Relaxed crystal structures

CuHg2GaSe4 (I-4), no spin, relaxed in r2SCAN:
{"group": "I-4", "cell": {"a": 5.929, "c": 11.554}, "sites": [["Hg", "2a", 0, 0, 0], ["Ga", "2b", 0, 0, 0.5], ["Cu", "2c", 0, 0.5, 0.25], ["Hg", "2d", 0, 0.5, 0.75], ["Se", "8g", 0.2491, 0.2887, 0.1267]]}
